Relaxed structures: P4/mmm TiAl(101) on R-3 Y6WO12(10-11)

6 cells of TiAl(101) on 2 of Y6WO12(10-11), with [010] along [10-1-2]; the film is strained by −0.6% and −1.4% in the plane and +0.5% along its normal. The learned potential PET-MAD placed the film on the substrate, for up to three pairs of terminations. DFT then relaxed up to 6 Å on each side of the interface, with the rest of the substrate held and the rest of the film rigid, and the same atoms of each slab alone.

The interface (30 Al, 72 O, 30 Ti, 6 W and 36 Y atoms), relaxed in r2SCAN+rVV10:
174
Lattice="5.4516 6.3453 0 -7.3853 6.3453 0 0 0 43.2" pbc="T T F"
O -3.104 2.957 7.106
O -4.07 9.302 7.106
Y -1.005 2.535 7.232
Y -1.972 8.88 7.232
O -0.96 4.581 7.683
Y -3.055 5.119 7.732
Y 3.364 5.119 7.732
O -1.926 10.927 7.683
O -4.982 6.046 7.817
O 1.437 6.046 7.817
O -2.642 7.29 8.559
O 3.776 7.29 8.559
O 0.517 2.553 8.807
Y -4.852 7.969 8.812
Y 1.567 7.969 8.812
O -0.449 8.898 8.807
Y 0.474 4.734 9.338
Y -0.493 11.079 9.338
O -3.574 4.269 9.627
O 2.845 4.269 9.627
O -6.118 6.669 10.296
O 0.3 6.669 10.296
Y -0.646 1.453 10.5
Y -1.613 7.798 10.5
O -1.067 3.812 10.925
O -2.034 10.157 10.925
O -4.063 8.526 11.166
O 2.356 8.526 11.166
W -2.922 4.072 11.437
W 3.497 4.072 11.437
O -2.678 6.007 11.605
O 3.741 6.007 11.605
O -4.735 4.374 11.959
O 1.683 4.374 11.959
Y -5.152 6.725 12.299
Y 1.267 6.725 12.299
O 0.31 1.553 12.508
O -0.657 7.899 12.508
O -2.338 3.96 13.252
O -3.305 10.306 13.252
Y 0.039 3.539 13.364
Y -0.928 9.884 13.364
Y -1.908 6.523 13.835
Y 4.51 6.523 13.835
O -6.323 5.676 13.956
O 0.095 5.676 13.956
O -4.012 7.173 14.102
O 2.406 7.173 14.102
O -0.822 2.142 14.953
O -1.789 8.487 14.953
O 1.489 3.639 15.099
O 0.522 9.984 15.099
Y -2.926 2.792 15.22
Y -3.892 9.137 15.22
Y -4.873 5.776 15.691
Y 1.546 5.776 15.691
O -2.496 5.354 15.803
O 3.923 5.354 15.803
O -5.144 7.761 16.546
O 1.274 7.761 16.546
Y 0.318 2.59 16.756
Y -0.649 8.935 16.756
O -0.076 4.934 17.19
O -1.043 11.28 17.19
O -2.151 3.307 17.45
O -3.118 9.653 17.45
W -1.934 5.22 17.65
W 4.485 5.22 17.65
O -0.749 0.787 17.849
O -1.716 7.132 17.849
O -3.792 5.506 18.109
O 2.627 5.506 18.109
Y -4.185 7.85 18.544
Y 2.234 7.85 18.544
O 1.277 2.679 18.753
O 0.31 9.024 18.753
O -1.371 5.086 19.497
O -2.338 11.431 19.497
Y -5.413 4.664 19.609
Y 1.006 4.664 19.609
Y 0.047 1.4 20.055
O 1.038 6.796 20.129
Y -0.975 7.587 20.13
O -5.407 6.801 20.225
O -3.076 8.261 20.33
O -2.062 1.94 20.382
O 0.207 3.276 21.237
O -0.81 9.556 21.224
O 2.483 4.844 21.337
Y -2.981 10.194 21.323
O -4.028 4.747 21.353
Y -1.948 4.037 21.47
Y 2.322 6.976 21.927
O -1.654 6.418 22.015
Y -3.894 6.852 21.98
O -4.262 8.897 22.746
O 2.182 9.005 22.851
Y 0.233 10.063 23.042
Y 1.285 3.854 23.092
O 4.318 6.963 23.162
O -2.106 10.806 23.325
O 0.94 6.057 23.381
O -1.005 4.304 23.54
O -5.459 6.041 23.53
W -0.897 6.26 24.078
W -7.139 6.219 24.236
O -0.758 8.279 24.158
O -2.817 6.636 24.372
Y -2.939 9.036 24.417
Y -1.87 2.493 24.472
O 0.383 1.965 24.796
O 2.573 3.862 25.165
O 1.391 8.94 25.598
O 3.259 6.953 25.808
Ti -0.423 8.254 26.164
Ti -2.396 6.182 26.273
Ti 1.323 2.865 26.355
Ti 3.093 5.135 26.538
Ti -0.327 0.856 26.693
Al 0.273 5.668 26.735
Al -1.483 10.921 26.691
Al -5.073 6.64 26.811
Ti -4.1 4.052 26.88
Al 2.14 7.816 26.944
Al -1.359 3.666 27.089
Al -3.171 8.731 27.161
Al 1.565 4.612 28.933
Ti 0.67 7.237 29.04
Al -0.295 9.857 29.03
Al -0.196 2.487 29.087
Al -3.877 5.697 29.075
Ti -6.619 6.139 29.092
Al 3.428 6.714 29.127
Ti -4.879 8.328 29.14
Ti -3.056 10.467 29.139
Ti -2.949 3.01 29.191
Ti -1.173 5.191 29.188
Al -2.054 7.771 29.169
Al 1.019 1.443 31.427
Ti -1.736 1.972 31.427
Al 2.836 3.558 31.427
Ti 0.081 4.087 31.427
Al -2.674 4.616 31.427
Ti -5.429 5.145 31.427
Al 4.654 5.673 31.427
Ti 1.899 6.202 31.427
Al -0.856 6.731 31.427
Ti -3.611 7.26 31.427
Al 0.961 8.846 31.427
Ti -1.794 9.375 31.427
Ti -0.53 0.941 33.723
Ti 1.287 3.056 33.723
Al -1.467 3.585 33.749
Ti -4.223 4.113 33.723
Ti 3.105 5.171 33.723
Al 0.35 5.7 33.749
Ti -2.405 6.228 33.723
Al -5.16 6.758 33.749
Al 2.167 7.815 33.749
Ti -0.588 8.343 33.723
Al -3.342 8.873 33.749
Al -1.525 10.988 33.749
Ti -3.017 3.077 36.013
Ti -1.2 5.192 36.013
Ti -6.709 6.249 36.013
Ti 0.618 7.307 36.013
Ti -4.892 8.364 36.013
Ti -3.075 10.479 36.013
Al -0.275 2.559 36.143
Al 1.542 4.674 36.143
Al -3.968 5.732 36.143
Al 3.359 6.789 36.143
Al -2.15 7.847 36.143
Al -0.333 9.962 36.143

The strained slab of P4/mmm TiAl(101) alone (30 Al and 30 Ti atoms), relaxed in r2SCAN+rVV10:
60
Lattice="5.4516 6.3453 0 -7.3853 6.3453 0 0 0 23.04" pbc="T T F"
Al -1.298 3.482 6.816
Al 0.519 5.597 6.816
Al -4.991 6.654 6.815
Al 2.336 7.712 6.816
Al -3.173 8.769 6.816
Al -1.356 10.884 6.815
Ti -0.374 0.849 6.949
Ti 1.443 2.964 6.949
Ti -4.067 4.022 6.949
Ti 3.261 5.08 6.949
Ti -2.249 6.137 6.948
Ti -0.432 8.252 6.949
Al -0.114 2.463 9.199
Ti -2.863 2.987 9.207
Al 1.703 4.579 9.199
Ti -1.046 5.102 9.207
Al -3.807 5.636 9.199
Ti -6.556 6.16 9.207
Al 3.52 6.694 9.199
Ti 0.772 7.217 9.207
Al -1.989 7.751 9.199
Ti -4.738 8.275 9.207
Al -0.172 9.866 9.199
Ti -2.921 10.39 9.207
Al 1.09 1.428 11.518
Ti -1.664 1.956 11.518
Al 2.908 3.543 11.518
Ti 0.153 4.072 11.518
Al -2.602 4.6 11.518
Ti -5.357 5.129 11.518
Al 4.725 5.658 11.518
Ti 1.97 6.187 11.518
Al -0.785 6.715 11.518
Ti -3.54 7.244 11.518
Al 1.032 8.831 11.518
Ti -1.723 9.359 11.518
Ti -0.458 0.925 13.814
Ti 1.359 3.04 13.814
Al -1.396 3.569 13.84
Ti -4.151 4.098 13.814
Ti 3.176 5.155 13.814
Al 0.422 5.684 13.84
Ti -2.334 6.213 13.814
Al -5.088 6.742 13.84
Al 2.239 7.799 13.84
Ti -0.517 8.328 13.814
Al -3.271 8.857 13.84
Al -1.454 10.972 13.84
Ti -2.945 3.061 16.104
Ti -1.128 5.176 16.104
Ti -6.638 6.234 16.104
Ti 0.689 7.291 16.104
Ti -4.821 8.349 16.104
Ti -3.004 10.464 16.104
Al -0.204 2.543 16.234
Al 1.614 4.658 16.234
Al -3.896 5.716 16.234
Al 3.431 6.774 16.234
Al -2.079 7.831 16.234
Al -0.262 9.946 16.234

The interface (30 Al, 72 O, 30 Ti, 6 W and 36 Y atoms), relaxed in r2SCAN+rVV10:
174
Lattice="5.4516 6.3453 0 -7.3853 6.3453 0 0 0 43.2" pbc="T T F"
O -3.039 7.253 7
O 3.379 7.253 7
O 0.567 2.704 7.115
O -0.4 9.049 7.115
Y -4.775 8.245 7.385
Y 1.644 8.245 7.385
O -3.413 4.144 7.863
O 3.005 4.144 7.863
Y 0.797 4.567 8.033
Y -0.17 10.912 8.033
O -6.019 6.656 8.31
O 0.4 6.656 8.31
Y -0.657 1.414 8.457
Y -1.624 7.759 8.457
O -0.98 3.817 9.226
O -1.947 10.162 9.226
O -4.101 8.564 9.547
O 2.318 8.564 9.547
W -2.797 4.142 9.653
W -3.764 10.488 9.653
O -2.63 6.002 9.829
O 3.789 6.002 9.829
O -4.756 4.468 10.099
O 1.663 4.468 10.099
Y -5.184 6.79 10.532
Y 1.234 6.79 10.532
O 0.281 1.538 10.624
O -0.686 7.883 10.624
O -2.321 3.985 11.511
O -3.288 10.331 11.511
Y 0.053 3.515 11.563
Y -0.914 9.86 11.563
Y -1.908 6.523 12.04
Y 4.51 6.523 12.04
O -6.323 5.676 12.162
O 0.095 5.676 12.162
O -4.012 7.173 12.307
O 2.406 7.173 12.307
O -0.822 2.142 13.159
O -1.789 8.487 13.159
O 1.489 3.639 13.304
O 0.522 9.984 13.304
Y -2.926 2.792 13.425
Y -3.892 9.137 13.425
Y -4.873 5.776 13.896
Y 1.546 5.776 13.896
O -2.496 5.354 14.008
O 3.923 5.354 14.008
O -5.144 7.761 14.752
O 1.274 7.761 14.752
Y 0.318 2.59 14.961
Y -0.649 8.935 14.961
O -0.076 4.934 15.395
O -1.043 11.28 15.395
O -2.151 3.307 15.656
O -3.118 9.653 15.656
W -1.934 5.22 15.855
W 4.485 5.22 15.855
O -0.749 0.787 16.055
O -1.716 7.132 16.055
O -3.792 5.506 16.315
O 2.627 5.506 16.315
Y -4.185 7.85 16.749
Y 2.234 7.85 16.749
O 1.277 2.679 16.959
O 0.31 9.024 16.959
O -1.371 5.086 17.702
O -2.338 11.431 17.702
Y -5.413 4.664 17.814
Y 1.006 4.664 17.814
Y 0.025 1.303 18.285
Y -0.942 7.648 18.285
O -5.356 6.801 18.406
O 1.062 6.801 18.406
O -2.078 1.953 18.552
O -3.045 8.298 18.552
O 0.145 3.267 19.403
O -0.822 9.612 19.403
O 2.459 4.739 19.548
O -3.951 4.757 19.535
Y -1.958 3.913 19.662
Y -2.923 10.253 19.68
Y -3.91 6.904 20.144
Y 2.509 6.891 20.136
O 4.882 6.445 20.215
O -1.54 6.501 20.239
O 2.251 8.878 21.039
O -4.149 8.885 21.092
Y 1.292 3.682 21.196
Y 0.326 10.04 21.175
O -5.508 5.987 21.58
O 0.916 5.984 21.616
O -1.254 4.456 21.887
O -2.212 10.773 21.938
W -0.985 6.336 22.087
W 5.42 6.316 22.072
O 0.107 1.941 22.224
O -0.865 8.331 22.256
O 3.565 6.62 22.571
O -2.85 6.677 22.605
Y -2.2 2.657 23.023
Y -3.165 9.012 23.1
O 2.193 3.722 23.322
O -4.24 3.766 23.263
O -6.661 6.342 23.81
O -0.277 6.375 23.848
Y -4.459 5.81 23.869
Y 1.91 5.803 23.896
Y 0.952 2.217 24.388
Y -0.014 8.627 24.358
O 2.093 7.884 24.633
O -0.933 3.333 24.686
O -4.324 7.815 24.911
O -1.997 9.605 25.008
Ti -1.311 3.568 26.48
Ti -3.288 8.836 26.524
Ti 2.261 7.849 26.567
Ti -1.537 10.896 26.558
Al -4.21 4.204 26.831
Al 3.115 5.213 26.906
Al -2.304 6.191 26.949
Ti -5.066 6.863 26.874
Al -0.43 0.893 26.965
Ti 0.422 5.736 27.064
Al 1.382 3.169 27.153
Al -0.455 8.304 27.188
Al -2.996 3.143 29.089
Al -3.044 10.525 29.089
Ti -0.242 2.583 29.246
Al -1.176 5.212 29.204
Al -6.682 6.285 29.151
Ti 3.396 6.853 29.225
Ti -2.098 7.867 29.202
Al -4.83 8.41 29.198
Ti -0.308 10.041 29.239
Ti 1.587 4.745 29.328
Ti -3.935 5.775 29.251
Al 0.693 7.369 29.267
Ti 0.99 1.557 31.527
Al -1.764 2.086 31.527
Ti 2.808 3.672 31.527
Al 0.053 4.201 31.527
Ti -2.702 4.73 31.527
Al -5.457 5.258 31.527
Ti 4.625 5.787 31.527
Al 1.87 6.316 31.527
Ti -0.885 6.845 31.527
Al -3.64 7.373 31.527
Ti 0.932 8.96 31.527
Al -1.823 9.489 31.527
Al -0.558 1.055 33.849
Al 1.259 3.17 33.849
Ti -1.496 3.698 33.823
Al -4.251 4.227 33.849
Al 3.076 5.285 33.849
Ti 0.321 5.813 33.823
Al -2.433 6.342 33.849
Ti -5.189 6.871 33.823
Ti 2.138 7.928 33.823
Al -0.616 8.457 33.849
Ti -3.372 8.986 33.823
Ti -1.554 11.101 33.823
Ti -0.29 2.662 36.113
Ti 1.527 4.777 36.113
Ti -3.983 5.834 36.113
Ti 3.344 6.892 36.113
Ti -2.166 7.949 36.113
Ti -0.349 10.064 36.113
Al -3.059 3.201 36.243
Al -1.241 5.317 36.243
Al -6.751 6.374 36.243
Al 0.576 7.432 36.243
Al -4.934 8.489 36.243
Al -3.117 10.604 36.243

The interface (30 Al, 72 O, 30 Ti, 6 W and 36 Y atoms), relaxed in r2SCAN+rVV10:
174
Lattice="5.4516 6.3453 0 -7.3853 6.3453 0 0 0 43.2" pbc="T T F"
O -0.957 5.698 6.849
O -1.924 12.043 6.849
O -2.548 2.606 7.126
O -3.515 8.952 7.126
Y -2.742 6.558 7.227
Y 3.676 6.558 7.227
O -3.786 4.826 8.249
O 2.632 4.826 8.249
O -5.138 7.383 8.26
O 1.28 7.383 8.26
W -4.839 9.185 8.323
W 1.58 9.185 8.323
O 0.691 3.163 8.46
O -0.276 9.508 8.46
Y -6.251 5.489 8.671
Y 0.167 5.489 8.671
O -1.844 6.786 9.111
O 4.575 6.786 9.111
O -3.115 2.874 9.995
O -4.082 9.22 9.995
Y -0.77 2.377 10.097
Y -1.736 8.722 10.097
O -0.876 4.525 10.549
Y -2.921 5.376 10.498
Y 3.497 5.376 10.498
O -1.843 10.87 10.549
O -5.021 6.01 10.765
O 1.397 6.01 10.765
O -2.716 7.333 11.641
O 3.702 7.333 11.641
O 0.583 2.51 11.793
O -0.384 8.855 11.793
Y -4.832 7.923 11.908
Y 1.586 7.923 11.908
Y 0.579 4.65 12.371
Y -0.388 10.995 12.371
O -3.463 4.229 12.483
O 2.956 4.229 12.483
O -6.111 6.636 13.226
O 0.308 6.636 13.226
Y -0.649 1.464 13.435
Y -1.616 7.81 13.435
O -1.043 3.809 13.87
O -2.009 10.154 13.87
O -4.085 8.527 14.13
O 2.334 8.527 14.13
W -2.9 4.095 14.33
W 3.518 4.095 14.33
O -2.683 6.007 14.529
O 3.736 6.007 14.529
O -4.758 4.38 14.789
O 1.66 4.38 14.789
Y -5.152 6.725 15.224
Y 1.267 6.725 15.224
O 0.31 1.553 15.433
O -0.657 7.899 15.433
O -2.338 3.96 16.176
O -3.305 10.306 16.176
Y 0.039 3.539 16.288
Y -0.928 9.884 16.288
Y -1.908 6.523 16.76
Y 4.51 6.523 16.76
O -6.323 5.676 16.881
O 0.095 5.676 16.881
O -4.012 7.173 17.026
O 2.406 7.173 17.026
O -0.822 2.142 17.878
O -1.789 8.487 17.878
O 1.489 3.639 18.023
O 0.522 9.984 18.023
Y -2.926 2.792 18.144
Y -3.892 9.137 18.144
Y -4.873 5.776 18.615
Y 1.546 5.776 18.615
O -2.496 5.354 18.727
O 3.923 5.354 18.727
O -5.144 7.761 19.471
O 1.274 7.761 19.471
Y 0.302 2.61 19.703
Y -0.672 8.922 19.683
O -0.073 4.947 20.054
O -1.003 11.25 20.142
O -3.088 9.633 20.34
O -2.117 3.299 20.363
W -1.881 5.225 20.551
W -2.885 11.557 20.559
O -0.777 0.796 20.794
O -1.754 7.154 20.843
O 2.673 5.445 21.138
O -3.743 5.484 21.075
Y -4.14 7.864 21.421
Y 2.265 7.855 21.406
O 1.255 2.695 21.731
O 0.275 8.951 21.699
O -2.244 11.439 22.442
Y -5.372 4.615 22.451
O -1.173 5.14 22.482
Y 1.163 4.566 22.781
Y -0.001 1.217 23.011
O 1.092 6.75 23.021
O -5.364 6.757 22.977
Y -0.939 7.588 23.044
O -2.086 2.185 23.21
O -3.075 8.442 23.301
O -3.957 4.656 24.248
O -0.675 9.566 24.254
O 0.287 3.03 24.413
Y -1.809 4.116 24.354
Y -2.788 10.446 24.38
Y 2.471 7.106 24.626
O 2.483 4.822 24.66
Y -3.995 6.908 24.654
O 4.626 6.521 24.887
O -1.839 6.506 25.17
Ti 0.53 9.977 25.698
Ti 0.619 2.624 26.24
Ti 2.452 4.632 26.715
Ti -1.271 7.682 26.727
Ti 4.524 6.672 26.805
Al -2.187 2.98 27.101
Al -5.665 6.116 27.123
Al -3.987 8.432 27.147
Al -0.234 5.059 27.206
Ti -2.943 5.663 27.221
Al 1.411 7.356 27.224
Al -2.074 10.402 27.242
Al -0.88 2 29.268
Al 0.968 4.096 29.316
Al 2.749 6.246 29.287
Al -4.574 5.169 29.395
Ti -0.044 6.733 29.392
Al -2.756 7.317 29.364
Ti -5.517 7.798 29.368
Ti 1.776 8.91 29.407
Al -0.941 9.366 29.358
Ti -3.683 9.962 29.432
Ti -1.836 4.637 29.477
Ti -1.882 12.058 29.457
Al 0.34 0.947 31.695
Al 2.157 3.062 31.695
Ti -0.597 3.591 31.695
Al -3.352 4.12 31.695
Al 3.975 5.177 31.695
Ti 1.22 5.706 31.695
Al -1.535 6.235 31.695
Ti -4.29 6.764 31.695
Ti 3.037 7.821 31.695
Al 0.282 8.35 31.695
Ti -2.473 8.879 31.695
Ti -0.656 10.994 31.695
Ti 0.609 2.56 33.992
Al -2.146 3.089 34.018
Ti 2.426 4.675 33.992
Al -0.329 5.204 34.018
Ti -3.084 5.732 33.992
Al -5.839 6.261 34.018
Ti 4.243 6.79 33.992
Al 1.489 7.319 34.018
Ti -1.267 7.847 33.992
Al -4.021 8.376 34.018
Ti 0.55 9.962 33.992
Al -2.204 10.492 34.018
Ti -1.878 4.696 36.282
Ti -0.061 6.811 36.282
Ti -5.571 7.868 36.282
Ti 1.756 8.926 36.282
Ti -3.754 9.983 36.282
Ti -1.937 12.098 36.282
Al -0.954 2.063 36.411
Al 0.863 4.178 36.411
Al -4.646 5.235 36.411
Al 2.681 6.293 36.411
Al -2.829 7.351 36.411
Al -1.012 9.466 36.411
